Computed properties of Zr2MgN (Cmcm)

Zr2MgN was derived from Zr2ZnN (Cmcm; itself a constructed crystal) by replacing Zn by Mg.

We optimised the atoms and lattice with plane-wave r2SCAN, keeping the symmetry. For comparison we relaxed it with the hybrid HSE06, PBEsol and the machine-learned potential MACE-MPA-0.

Computing times, on virtual CPUs of a shared Intel Xeon server
Method | k-points | One run
r2SCAN | 11×8×11 | 3.6 min on 1 CPU
PBEsol | 11×8×11 | 2.2 min on 1 CPU
r2SCAN (second run) | 11×8×11 | 2.4 min on 2 CPUs
HSE06 | 9×7×9 | 97 s on 8 CPUs
MACE-MPA-0 | n/a | under 1 s on 1 CPU
One run is the wall time to compute the 8-atom cell from scratch, at fixed geometry with those k-points, plus any analysis of its bands, orbitals and charges, which differs between methods.

HSE06 tends to make a metal's bands too wide and its moments too large, so a GGA is often nearer to measurement. The density of states is a broadened average over interpolated bands, and can be 20% or more from the value at the Fermi level itself.

Property | Method and value
Formation energy (eV/atom) | r2SCAN gives −0.983, HSE06 gives −0.948, PBEsol gives −0.978, MACE-MPA-0 gives −0.873
Volume per atom (Å³) | r2SCAN gives 17.53, HSE06 gives 17.36, PBEsol gives 17.14, MACE-MPA-0 gives 17.60
Bulk modulus (GPa) | r2SCAN gives 107, PBEsol gives 107, MACE-MPA-0 gives 78
Density of states at E_F (states/eV per atom) | r2SCAN gives 0.48, HSE06 gives 0.38, PBEsol gives 0.54
Shear modulus (GPa) | r2SCAN gives 72, PBEsol gives 66, MACE-MPA-0 gives 45
Debye temperature from elasticity (K) | r2SCAN gives 471, PBEsol gives 451, MACE-MPA-0 gives 372
Highest phonon at Γ (cm⁻¹) | PBEsol gives 537, MACE-MPA-0 gives 441

It has no band gap in r2SCAN, and the states at the Fermi level are mainly Zr d. It has none in HSE06 either.

At 0 K, PBEsol finds no imaginary vibration at the zone centre.

Orthorhombic, Cmcm (No. 63), with a = 3.286 Å, b = 18.554 Å, c = 4.600 Å
N 4c (0, 0.2974, 1/4)
Mg 4c (0, 0.5414, 1/4)
Zr 4c (0, 0.1214, 3/4), 4c (0, 0.7121, 1/4)